Relaxed surfaces of Mn2Fe6As7Ge (Pm)

Miller indices refer to the conventional cell with roughly a = 5.6 Å, b = 6.8 Å, c = 6.2 Å, beta = 90.3°. A slab's termination, or an adsorbate's site, needn't be the most stable one. Unless it was free, the lattice is the bulk crystal's, which may come from another functional.

A (10-1) slab (42 As, 36 Fe, 6 Ge and 12 Mn atoms), relaxed in RPBE with the first 48 atoms held:
96
Lattice="6.8061 0 0 0 16.3826 0 0 0 25.5627" pbc="T T F"
As 3.403 3.955 5.844
As 3.403 12.146 5.844
As 0 4.128 5.871
As 0 12.32 5.871
Ge 0 7.401 6.427
As 3.403 7.505 6.387
Ge 0 15.592 6.427
As 3.403 15.696 6.387
Mn 0 1.704 6.695
Fe 1.775 5.598 6.692
Fe 5.031 5.598 6.692
Mn 0 9.895 6.695
Fe 1.775 13.79 6.692
Fe 5.031 13.79 6.692
Fe 3.403 1.669 6.893
Fe 3.403 9.86 6.893
Fe 1.707 8.087 8.204
Fe 5.099 8.087 8.204
Fe 1.707 16.278 8.204
Fe 5.099 16.278 8.204
Fe 0 4.003 8.306
Mn 3.403 4.027 8.29
Fe 0 12.194 8.306
Mn 3.403 12.219 8.29
As 1.689 2.262 8.499
As 5.117 2.262 8.499
As 1.689 10.454 8.499
As 5.117 10.454 8.499
As 1.674 5.698 9.022
As 5.132 5.698 9.022
As 1.674 13.889 9.022
As 5.132 13.889 9.022
As 3.403 7.811 9.965
As 3.403 16.002 9.965
As 0 7.921 10.062
As 0 16.112 10.062
Ge 0 2.904 10.654
As 3.403 3.082 10.699
Ge 0 11.095 10.654
As 3.403 11.274 10.699
Fe 1.834 1.253 10.762
Fe 4.972 1.253 10.762
Mn 0 5.38 10.784
Fe 3.403 5.446 10.758
Fe 1.834 9.444 10.762
Fe 4.972 9.444 10.762
Mn 0 13.571 10.784
Fe 3.403 13.637 10.758
Fe 1.684 3.606 12.358
Fe 5.122 3.606 12.358
Fe 0 7.716 12.372
Mn 3.403 7.74 12.39
Fe 1.684 11.797 12.358
Fe 5.122 11.797 12.358
Fe 0 15.908 12.372
Mn 3.403 15.932 12.39
As 1.704 5.959 12.521
As 5.102 5.959 12.521
As 1.704 14.151 12.521
As 5.102 14.151 12.521
As 1.675 1.178 13.138
As 5.131 1.178 13.138
As 1.675 9.369 13.138
As 5.131 9.369 13.138
As 3.403 3.324 14.08
As 0 3.394 14.087
As 3.403 11.516 14.08
As 0 11.585 14.087
Ge 0 6.709 14.688
Ge 0 14.9 14.688
Fe 1.75 4.956 14.812
Fe 5.056 4.956 14.812
As 3.403 6.781 14.79
Fe 1.75 13.147 14.812
Fe 5.056 13.147 14.812
As 3.403 14.972 14.79
Mn 0 0.963 14.993
Fe 3.403 0.985 14.977
Mn 0 9.154 14.993
Fe 3.403 9.176 14.977
Fe 1.646 7.389 16.306
Fe 5.16 7.389 16.306
Fe 1.646 15.581 16.306
Fe 5.16 15.581 16.306
Fe 0 3.41 16.439
Fe 0 11.601 16.439
Mn 3.403 3.383 16.558
Mn 3.403 11.575 16.558
As 1.688 1.499 16.819
As 5.118 1.499 16.819
As 1.688 9.69 16.819
As 5.118 9.69 16.819
As 1.631 5.11 17.217
As 5.175 5.11 17.217
As 1.631 13.302 17.217
As 5.175 13.302 17.217

A (10-1) slab with H added as an adsorbate (42 As, 36 Fe, 6 Ge, 1 H and 12 Mn atoms, net moment 0.6 μB), relaxed in RPBE with the first 48 atoms held:
97
Lattice="6.8061 0 0 0 16.3826 0 0 0 25.5627" pbc="T T F"
As 3.403 3.955 5.844
As 3.403 12.146 5.844
As 0 4.128 5.871
As 0 12.32 5.871
Ge 0 7.401 6.427
As 3.403 7.505 6.387
Ge 0 15.592 6.427
As 3.403 15.696 6.387
Mn 0 1.704 6.695
Fe 1.775 5.598 6.692
Fe 5.031 5.598 6.692
Mn 0 9.895 6.695
Fe 1.775 13.79 6.692
Fe 5.031 13.79 6.692
Fe 3.403 1.669 6.893
Fe 3.403 9.86 6.893
Fe 1.707 8.087 8.204
Fe 5.099 8.087 8.204
Fe 1.707 16.278 8.204
Fe 5.099 16.278 8.204
Fe 0 4.003 8.306
Mn 3.403 4.027 8.29
Fe 0 12.194 8.306
Mn 3.403 12.219 8.29
As 1.689 2.262 8.499
As 5.117 2.262 8.499
As 1.689 10.454 8.499
As 5.117 10.454 8.499
As 1.674 5.698 9.022
As 5.132 5.698 9.022
As 1.674 13.889 9.022
As 5.132 13.889 9.022
As 3.403 7.811 9.965
As 3.403 16.002 9.965
As 0 7.921 10.062
As 0 16.112 10.062
Ge 0 2.904 10.654
As 3.403 3.082 10.699
Ge 0 11.095 10.654
As 3.403 11.274 10.699
Fe 1.834 1.253 10.762
Fe 4.972 1.253 10.762
Mn 0 5.38 10.784
Fe 3.403 5.446 10.758
Fe 1.834 9.444 10.762
Fe 4.972 9.444 10.762
Mn 0 13.571 10.784
Fe 3.403 13.637 10.758
Fe 1.676 3.609 12.357
Fe 5.13 3.609 12.357
Fe 0 7.711 12.362
Mn 3.403 7.741 12.409
Fe 1.685 11.797 12.357
Fe 5.122 11.797 12.357
Fe 0 15.905 12.372
Mn 3.403 15.935 12.391
As 1.72 5.96 12.53
As 5.086 5.96 12.53
As 1.707 14.151 12.522
As 5.099 14.151 12.522
As 1.67 1.18 13.137
As 5.136 1.18 13.137
As 1.679 9.37 13.134
As 5.127 9.37 13.134
As 3.403 3.322 14.069
As 0 3.411 14.099
As 3.403 11.514 14.075
As 0 11.591 14.081
Ge 0 6.677 14.598
Ge 0 14.892 14.683
Fe 1.784 4.962 14.833
Fe 5.022 4.961 14.833
Fe 1.756 13.144 14.815
Fe 5.05 13.144 14.814
As 3.403 14.971 14.794
As 3.404 6.804 14.918
Mn 0 0.955 14.996
Fe 3.402 0.981 14.97
Mn 0 9.15 14.952
Fe 3.404 9.166 15.013
Fe 1.64 15.576 16.307
Fe 5.166 15.576 16.307
Fe 0 3.418 16.437
Fe 1.444 7.377 16.357
Fe 5.362 7.377 16.357
Fe 0.001 11.599 16.433
Mn 3.402 3.361 16.539
Mn 3.402 11.567 16.546
As 1.686 1.496 16.819
As 5.119 1.496 16.818
As 1.671 9.693 16.806
As 5.136 9.694 16.807
As 1.635 5.074 17.229
As 5.17 5.074 17.23
As 1.628 13.292 17.218
As 5.178 13.292 17.217
H 0 7.338 17.264

A (10-1) slab with H added as an adsorbate (42 As, 36 Fe, 6 Ge, 1 H and 12 Mn atoms, net moment 0.2 μB), relaxed in RPBE with the first 48 atoms held:
97
Lattice="6.8061 0 0 0 16.3826 0 0 0 25.5627" pbc="T T F"
As 1.629 5.083 5.842
As 5.177 5.083 5.842
As 1.629 13.274 5.842
As 5.177 13.274 5.842
As 1.689 1.476 6.265
As 5.117 1.476 6.265
As 1.689 9.668 6.265
As 5.117 9.668 6.265
Mn 3.403 3.356 6.534
Mn 3.403 11.547 6.534
Fe 0 3.381 6.623
Fe 0 11.573 6.623
Fe 1.634 7.365 6.75
Fe 5.172 7.365 6.75
Fe 1.634 15.556 6.75
Fe 5.172 15.556 6.75
Mn 0 0.938 8.094
Fe 3.403 0.966 8.122
Mn 0 9.13 8.094
Fe 3.403 9.157 8.122
Fe 1.771 4.932 8.242
Fe 5.035 4.932 8.242
Fe 1.771 13.123 8.242
Fe 5.035 13.123 8.242
As 3.403 6.765 8.257
As 3.403 14.956 8.257
Ge 0 6.673 8.368
Ge 0 14.864 8.368
As 3.403 3.295 9.022
As 0 3.384 8.964
As 3.403 11.486 9.022
As 0 11.575 8.964
As 1.674 1.183 9.965
As 5.132 1.183 9.965
As 1.674 9.374 9.965
As 5.132 9.374 9.965
As 1.706 5.946 10.512
As 5.1 5.946 10.512
As 1.706 14.137 10.512
As 5.1 14.137 10.512
Fe 1.651 3.601 10.701
Fe 5.155 3.601 10.701
Fe 0 7.677 10.664
Mn 3.403 7.712 10.681
Fe 1.651 11.792 10.701
Fe 5.155 11.792 10.701
Fe 0 15.868 10.664
Mn 3.403 15.903 10.681
Fe 1.783 1.235 12.314
Fe 5.023 1.235 12.314
Mn 0 5.401 12.272
Fe 3.403 5.435 12.295
Fe 1.792 9.429 12.313
Fe 5.014 9.429 12.313
Mn 0 13.584 12.274
Fe 3.403 13.623 12.291
Ge 0 2.95 12.407
As 3.403 3.066 12.359
Ge 0 11.133 12.397
As 3.403 11.26 12.351
As 0 16.071 13.047
As 3.403 7.8 13.097
As 0 7.885 13.051
As 3.403 15.992 13.09
As 1.684 5.69 14.033
As 5.122 5.69 14.033
As 1.689 13.875 14.031
As 5.117 13.875 14.031
As 1.671 2.248 14.587
As 5.135 2.248 14.587
As 1.683 10.45 14.567
As 5.123 10.45 14.567
Fe 0 4.015 14.766
Mn 3.403 4.005 14.769
Fe 0 12.2 14.75
Mn 3.403 12.211 14.777
Fe 1.722 8.084 14.869
Fe 5.084 8.084 14.869
Fe 1.732 16.262 14.86
Fe 5.074 16.262 14.86
Fe 3.403 1.686 16.174
Fe 3.403 9.84 16.163
Fe 1.775 5.601 16.36
Fe 5.031 5.601 16.36
Mn 0 9.9 16.384
Fe 1.826 13.792 16.378
Fe 4.98 13.792 16.378
Mn 0 1.711 16.457
Ge 0 15.515 16.541
Ge 0 7.398 16.647
As 3.403 7.489 16.684
As 3.403 15.724 16.691
As 3.403 3.959 17.216
As 0 4.158 17.209
As 3.403 12.12 17.218
As 0 12.338 17.178
H 0 0.324 17.747

A (10-1) slab with H added as an adsorbate (42 As, 36 Fe, 6 Ge, 1 H and 12 Mn atoms, net moment 0.7 μB), relaxed in RPBE with the first 48 atoms held:
97
Lattice="6.8061 0 0 0 16.3826 0 0 0 25.5627" pbc="T T F"
As 1.629 5.083 5.842
As 5.177 5.083 5.842
As 1.629 13.274 5.842
As 5.177 13.274 5.842
As 1.689 1.476 6.265
As 5.117 1.476 6.265
As 1.689 9.668 6.265
As 5.117 9.668 6.265
Mn 3.403 3.356 6.534
Mn 3.403 11.547 6.534
Fe 0 3.381 6.623
Fe 0 11.573 6.623
Fe 1.634 7.365 6.75
Fe 5.172 7.365 6.75
Fe 1.634 15.556 6.75
Fe 5.172 15.556 6.75
Mn 0 0.938 8.094
Fe 3.403 0.966 8.122
Mn 0 9.13 8.094
Fe 3.403 9.157 8.122
Fe 1.771 4.932 8.242
Fe 5.035 4.932 8.242
Fe 1.771 13.123 8.242
Fe 5.035 13.123 8.242
As 3.403 6.765 8.257
As 3.403 14.956 8.257
Ge 0 6.673 8.368
Ge 0 14.864 8.368
As 3.403 3.295 9.022
As 0 3.384 8.964
As 3.403 11.486 9.022
As 0 11.575 8.964
As 1.674 1.183 9.965
As 5.132 1.183 9.965
As 1.674 9.374 9.965
As 5.132 9.374 9.965
As 1.706 5.946 10.512
As 5.1 5.946 10.512
As 1.706 14.137 10.512
As 5.1 14.137 10.512
Fe 1.651 3.601 10.701
Fe 5.155 3.601 10.701
Fe 0 7.677 10.664
Mn 3.403 7.712 10.681
Fe 1.651 11.792 10.701
Fe 5.155 11.792 10.701
Fe 0 15.868 10.664
Mn 3.403 15.903 10.681
Fe 1.791 1.237 12.33
Fe 5.013 1.237 12.299
Fe 3.412 5.437 12.297
Mn 6.801 5.395 12.275
Fe 1.796 9.429 12.31
Fe 5.011 9.43 12.313
As 3.407 11.263 12.349
Mn 0.005 13.586 12.267
Fe 3.393 13.627 12.291
Ge 0.028 2.943 12.415
As 3.381 3.07 12.364
Ge 6.802 11.133 12.397
As 6.804 7.887 13.049
As 0.011 16.077 13.048
As 3.407 7.801 13.097
As 3.392 15.991 13.093
As 1.682 5.696 14.029
As 5.124 5.681 14.046
As 1.681 13.874 14.032
As 5.122 13.878 14.022
As 5.111 2.296 14.468
As 1.685 10.462 14.544
As 5.123 10.445 14.58
As 1.689 2.208 14.766
Fe 0.026 4.002 14.768
Mn 3.375 4.017 14.79
Mn 3.41 12.207 14.766
Fe 6.799 12.198 14.755
Fe 5.085 16.266 14.812
Fe 1.722 8.094 14.864
Fe 5.088 8.086 14.87
Fe 1.728 16.259 14.89
Fe 3.372 9.858 16.167
Fe 3.689 1.695 16.281
Mn 6.5 1.719 16.417
Fe 1.773 5.616 16.361
Fe 5.047 5.62 16.368
Mn 0.045 9.905 16.376
Fe 1.766 13.79 16.357
Fe 5.028 13.794 16.36
Ge 0.002 7.414 16.642
Ge 6.791 15.599 16.601
As 3.402 7.506 16.693
As 3.42 15.68 16.658
As 3.434 4.012 17.239
As 6.802 4.153 17.199
As 3.39 12.152 17.209
As 6.805 12.331 17.191
H 4.979 1.676 17.348

A (10-1) slab with S added as an adsorbate (42 As, 36 Fe, 6 Ge, 12 Mn and 1 S atoms, net moment 0.3 μB), relaxed in RPBE with the first 48 atoms held:
97
Lattice="6.8061 0 0 0 16.3826 0 0 0 25.5627" pbc="T T F"
As 1.629 5.083 5.842
As 5.177 5.083 5.842
As 1.629 13.274 5.842
As 5.177 13.274 5.842
As 1.689 1.476 6.265
As 5.117 1.476 6.265
As 1.689 9.668 6.265
As 5.117 9.668 6.265
Mn 3.403 3.356 6.534
Mn 3.403 11.547 6.534
Fe 0 3.381 6.623
Fe 0 11.573 6.623
Fe 1.634 7.365 6.75
Fe 5.172 7.365 6.75
Fe 1.634 15.556 6.75
Fe 5.172 15.556 6.75
Mn 0 0.938 8.094
Fe 3.403 0.966 8.122
Mn 0 9.13 8.094
Fe 3.403 9.157 8.122
Fe 1.771 4.932 8.242
Fe 5.035 4.932 8.242
Fe 1.771 13.123 8.242
Fe 5.035 13.123 8.242
As 3.403 6.765 8.257
As 3.403 14.956 8.257
Ge 0 6.673 8.368
Ge 0 14.864 8.368
As 3.403 3.295 9.022
As 0 3.384 8.964
As 3.403 11.486 9.022
As 0 11.575 8.964
As 1.674 1.183 9.965
As 5.132 1.183 9.965
As 1.674 9.374 9.965
As 5.132 9.374 9.965
As 1.706 5.946 10.512
As 5.1 5.946 10.512
As 1.706 14.137 10.512
As 5.1 14.137 10.512
Fe 1.651 3.601 10.701
Fe 5.155 3.601 10.701
Fe 0 7.677 10.664
Mn 3.403 7.712 10.681
Fe 1.651 11.792 10.701
Fe 5.155 11.792 10.701
Fe 0 15.868 10.664
Mn 3.403 15.903 10.681
Fe 1.781 1.237 12.319
Fe 5.025 1.237 12.319
Mn 0 5.4 12.268
Fe 3.403 5.435 12.291
Fe 1.797 9.428 12.31
Fe 5.009 9.428 12.31
As 3.403 11.261 12.348
Mn 0 13.58 12.27
Fe 3.403 13.624 12.291
Ge 0 2.954 12.411
As 3.403 3.067 12.363
Ge 0 11.128 12.393
As 0 7.886 13.048
As 0 16.072 13.047
As 3.403 7.799 13.095
As 3.403 15.993 13.092
As 1.681 5.687 14.033
As 5.125 5.686 14.033
As 1.688 13.872 14.027
As 5.118 13.872 14.027
As 1.661 2.249 14.595
As 5.145 2.249 14.595
As 1.683 10.45 14.558
As 5.123 10.45 14.559
Fe 0 12.197 14.748
Fe 0 4.015 14.779
Mn 3.403 4.005 14.767
Mn 3.403 12.207 14.774
Fe 1.719 8.089 14.862
Fe 5.088 8.089 14.862
Fe 1.722 16.258 14.868
Fe 5.084 16.258 14.868
Fe 3.403 1.658 16.179
Fe 3.403 9.852 16.159
Fe 1.827 5.62 16.356
Fe 4.98 5.62 16.356
Mn 0 9.886 16.372
Fe 1.812 13.764 16.366
Fe 4.994 13.765 16.366
Mn 0.001 1.825 16.505
Ge 0 7.381 16.629
Ge 0 15.516 16.629
As 3.403 7.512 16.682
As 3.403 15.689 16.671
As 3.404 3.954 17.212
As 0 4.252 17.216
As 3.403 12.115 17.221
As 0 12.315 17.182
S 0.001 0.571 18.367

A (10-1) slab (42 As, 36 Fe, 6 Ge and 12 Mn atoms), relaxed in RPBE with the first 48 atoms held:
96
Lattice="6.8061 0 0 0 16.3826 0 0 0 25.5627" pbc="T T F"
As 1.629 5.083 5.842
As 5.177 5.083 5.842
As 1.629 13.274 5.842
As 5.177 13.274 5.842
As 1.689 1.476 6.265
As 5.117 1.476 6.265
As 1.689 9.668 6.265
As 5.117 9.668 6.265
Mn 3.403 3.356 6.534
Mn 3.403 11.547 6.534
Fe 0 3.381 6.623
Fe 0 11.573 6.623
Fe 1.634 7.365 6.75
Fe 5.172 7.365 6.75
Fe 1.634 15.556 6.75
Fe 5.172 15.556 6.75
Mn 0 0.938 8.094
Fe 3.403 0.966 8.122
Mn 0 9.13 8.094
Fe 3.403 9.157 8.122
Fe 1.771 4.932 8.242
Fe 5.035 4.932 8.242
Fe 1.771 13.123 8.242
Fe 5.035 13.123 8.242
As 3.403 6.765 8.257
As 3.403 14.956 8.257
Ge 0 6.673 8.368
Ge 0 14.864 8.368
As 3.403 3.295 9.022
As 0 3.384 8.964
As 3.403 11.486 9.022
As 0 11.575 8.964
As 1.674 1.183 9.965
As 5.132 1.183 9.965
As 1.674 9.374 9.965
As 5.132 9.374 9.965
As 1.706 5.946 10.512
As 5.1 5.946 10.512
As 1.706 14.137 10.512
As 5.1 14.137 10.512
Fe 1.651 3.601 10.701
Fe 5.155 3.601 10.701
Fe 0 7.677 10.664
Mn 3.403 7.712 10.681
Fe 1.651 11.792 10.701
Fe 5.155 11.792 10.701
Fe 0 15.868 10.664
Mn 3.403 15.903 10.681
Fe 1.789 1.235 12.313
Fe 5.017 1.235 12.312
Mn 0 5.396 12.272
Fe 3.403 5.439 12.295
Fe 1.796 9.426 12.312
Fe 5.01 9.426 12.312
Mn 0 13.585 12.273
Fe 3.403 13.629 12.296
Ge 0 2.946 12.401
As 3.403 3.07 12.353
Ge 0 11.132 12.4
As 3.403 11.262 12.352
As 0 7.885 13.049
As 3.403 7.799 13.098
As 3.403 15.992 13.098
As 0 16.071 13.051
As 1.681 5.688 14.036
As 5.125 5.688 14.036
As 1.681 13.878 14.037
As 5.125 13.877 14.038
As 1.683 2.254 14.567
As 5.123 2.254 14.568
As 1.685 10.445 14.566
As 5.121 10.445 14.566
Fe 0 4.001 14.76
Mn 3.403 4.012 14.768
Fe 0 12.192 14.758
Mn 3.403 12.202 14.771
Fe 1.718 8.079 14.871
Fe 5.088 8.079 14.871
Fe 1.721 16.269 14.871
Fe 5.085 16.269 14.871
Fe 3.403 1.656 16.168
Fe 3.403 9.854 16.172
Mn 0.001 1.701 16.384
Fe 1.779 5.591 16.367
Fe 5.028 5.591 16.367
Mn 0 9.886 16.377
Fe 1.773 13.782 16.368
Fe 5.033 13.783 16.368
Ge 0 7.388 16.645
Ge 0 15.585 16.644
As 3.403 7.495 16.686
As 3.403 15.681 16.687
As 3.404 3.945 17.213
As 0 4.132 17.195
As 3.403 12.142 17.217
As 0 12.316 17.193
